Relaxed point defects in La3SbS3 (Cc)

Each is one defect in a periodic cell, named by the atoms that it adds and removes. Nearby atoms may have rearranged, and its site needn't be the most stable one. Unless it was free, the lattice is the bulk crystal's, which may come from another functional.

One interstitial H atom (HLa24S24Sb8, charge +1), loosely relaxed in r2SCAN:
57
Lattice="0.1007 0 12.5806 -9.0166 -6.4981 6.2919 9.0166 -6.4981 -6.2919" pbc="T T T"
La 6.762 -7.352 -3.186
Sb 3.687 -7.503 -2.445
S 2.813 -3.235 -1.54
S 7.324 -6.547 -0.218
La 4.534 -5.648 -0.05
Sb 1.446 -5.514 0.688
S 3.768 -8.839 0.775
S -0.745 -2.292 0.754
La 2.104 -2.411 1.446
S 0.542 -9.732 1.64
La -1.266 -4.688 2.226
S 5.062 -6.484 2.918
S -3.888 -6.505 2.952
La 2.315 -7.365 3.075
Sb -1.014 -7.408 3.826
S -3.001 -10.696 3.925
S 1.513 -4.187 3.904
H 0.499 -8.187 4.424
La -0.154 -10.648 4.598
La -4.65 -4.098 4.583
La 4.381 -4.104 4.575
S 2.882 -9.734 4.738
S -1.665 -3.231 4.739
La 5.533 -8.209 5.423
La 0.999 -1.699 5.434
La -3.608 -8.254 5.508
S -6.236 -6.547 6.075
S 2.804 -6.544 6.051
La 0.046 -5.574 6.271
S -0.72 -8.844 7.028
Sb -3.032 -5.52 6.989
Sb 6.022 -5.523 6.971
La 2.152 -8.915 7.724
La -2.385 -2.413 7.737
S -3.924 -9.799 7.926
S 0.62 -3.268 7.893
La -1.243 -11.301 8.579
La -5.779 -4.805 8.582
La 3.287 -4.806 8.578
S -8.479 -6.46 9.215
S 0.586 -6.468 9.198
La -2.193 -7.369 9.402
Sb -5.276 -7.498 10.143
Sb -0.73 -0.993 10.132
S 1.602 -10.69 10.216
S -2.938 -4.186 10.21
La -0.076 -4.099 10.845
S -1.61 -9.74 11.035
La 1.042 -8.211 11.718
S -1.643 -6.548 12.359
La 0.1 -12.123 12.535
La -4.411 -5.621 12.517
Sb -7.501 -5.513 13.28
S -5.213 -8.835 13.359
La -2.363 -8.943 13.97
S -3.848 -3.274 14.177
La -6.664 -7.359 15.694

One interstitial H atom (HLa24S24Sb8, atomic moments summing to 0.5 μB), loosely relaxed in r2SCAN:
57
Lattice="0.1007 0 12.5806 -9.0166 -6.4981 6.2919 9.0166 -6.4981 -6.2919" pbc="T T T"
La 6.767 -7.33 -3.17
Sb 3.68 -7.499 -2.453
S 2.819 -3.232 -1.547
S 7.302 -6.549 -0.206
La 4.519 -5.66 -0.034
Sb 1.454 -5.514 0.706
S 3.759 -8.846 0.776
S -0.742 -2.285 0.761
La 2.102 -2.408 1.448
S 0.547 -9.736 1.623
La -1.28 -4.715 2.237
S -3.97 -6.466 2.934
S 5.034 -6.492 2.927
La 2.232 -7.426 3.143
Sb -0.996 -7.379 3.81
S -2.996 -10.705 3.92
S 1.517 -4.154 3.916
H 0.619 -8.39 4.416
La -0.106 -10.531 4.57
La -4.661 -4.091 4.574
La 4.381 -4.113 4.566
S -1.669 -3.221 4.743
S 2.995 -9.806 4.779
La 5.537 -8.218 5.413
La 0.99 -1.682 5.433
La -3.576 -8.248 5.47
S 2.794 -6.545 6.049
S -6.242 -6.542 6.073
La 0.04 -5.57 6.242
Sb -3.036 -5.522 6.978
Sb 6.016 -5.525 6.971
S -0.728 -8.83 7.052
La 2.141 -8.911 7.708
La -2.391 -2.416 7.732
S -3.931 -9.795 7.906
S 0.61 -3.267 7.884
La -1.255 -11.299 8.572
La -5.767 -4.812 8.586
La 3.279 -4.798 8.575
S 0.585 -6.456 9.201
S -8.479 -6.44 9.219
La -2.193 -7.36 9.399
Sb -5.27 -7.504 10.149
Sb -0.735 -0.99 10.129
S 1.59 -10.676 10.219
S -2.897 -4.2 10.191
La -0.059 -4.091 10.86
S -1.617 -9.735 11.033
La 1.043 -8.201 11.718
S -1.648 -6.548 12.356
La 0.096 -12.124 12.54
La -4.421 -5.613 12.525
Sb -7.518 -5.508 13.283
S -5.214 -8.838 13.358
La -2.364 -8.926 13.992
S -3.848 -3.26 14.175
La -6.668 -7.358 15.688
